Relaxed point defects in Ga2Pd (Im-3m)

Each is one defect in a periodic cell, named by the atoms that it adds and removes. Nearby atoms may have rearranged, and its site needn't be the most stable one. Unless it was free, the lattice is the bulk crystal's, which may come from another functional.

One Pd vacancy (Ga56Pd27), relaxed in r2SCAN:
83
Lattice="-8.8557 -8.8557 0 -8.8557 0 8.8557 17.7115 17.7115 -17.7115" pbc="T T T"
Ga 10.268 10.268 -16.299
Pd 13.284 13.284 -16.308
Ga 16.299 16.299 -16.299
Ga 11.728 11.728 -14.839
Ga 14.839 14.839 -14.839
Pd 8.856 8.856 -14.654
Ga 6.639 8.856 -13.268
Ga 8.856 11.072 -13.268
Pd 10.259 13.284 -13.284
Pd 13.284 13.284 -13.284
Pd 13.284 16.308 -13.284
Pd 8.856 8.856 -11.888
Ga 5.931 5.931 -11.78
Ga 5.931 11.78 -11.78
Ga 11.78 11.78 -11.78
Ga 11.728 14.839 -11.728
Ga 4.443 8.856 -11.072
Ga 8.856 13.268 -11.072
Ga 7.351 7.351 -10.36
Ga 7.351 10.36 -10.36
Ga 10.36 10.36 -10.36
Pd 4.428 4.428 -10.259
Ga 10.268 16.299 -10.268
Ga 2.216 4.412 -8.856
Ga 4.443 6.639 -8.856
Pd 3.058 8.856 -8.856
Pd 5.824 8.856 -8.856
Pd 8.856 8.856 -8.856
Ga 4.443 11.072 -8.856
Pd 8.856 11.888 -8.856
Ga 6.639 13.268 -8.856
Pd 8.856 14.654 -8.856
Pd 4.428 4.428 -7.453
Ga 1.505 1.505 -7.351
Ga 1.412 7.443 -7.443
Ga 7.351 7.351 -7.351
Ga 7.351 10.36 -7.351
Ga 0 4.412 -6.639
Ga 4.443 8.856 -6.639
Ga 2.872 5.984 -5.984
Ga 2.924 2.924 -5.931
Ga 5.931 5.931 -5.931
Ga 5.931 11.78 -5.931
Pd 0 0 -5.824
Ga -2.216 0 -4.443
Ga 0 2.216 -4.443
Pd -1.403 4.428 -4.428
Pd 1.403 4.428 -4.428
Pd 4.428 4.428 -4.428
Ga 0 6.639 -4.412
Pd 4.428 7.453 -4.428
Ga 2.216 8.856 -4.412
Pd 4.428 10.259 -4.428
Pd 0 0 -3.058
Ga -2.872 -2.872 -2.872
Ga -2.872 2.872 -2.872
Ga 2.872 2.872 -2.872
Ga 2.924 5.931 -2.924
Ga -4.443 0 -2.216
Ga 0 4.443 -2.216
Ga 1.505 7.351 -1.505
Pd -4.428 -4.428 -1.403
Ga -1.412 -1.412 -1.412
Ga -1.412 1.412 -1.412
Ga 1.412 1.412 -1.412
Ga -6.639 -4.412 0
Ga -4.443 -2.216 0
Pd -5.824 0 0
Pd -3.058 0 0
Ga -4.443 2.216 0
Pd 0 3.058 0
Ga -2.216 4.443 0
Pd 0 5.824 0
Ga -1.412 1.412 1.412
Ga -7.351 -1.505 1.505
Ga -8.856 -4.412 2.216
Ga -4.443 0 2.216
Ga -5.931 -2.924 2.924
Ga -2.872 2.872 2.872
Pd -10.259 -4.428 4.428
Ga -8.856 -2.216 4.412
Ga -6.639 0 4.412
Pd -4.428 1.403 4.428
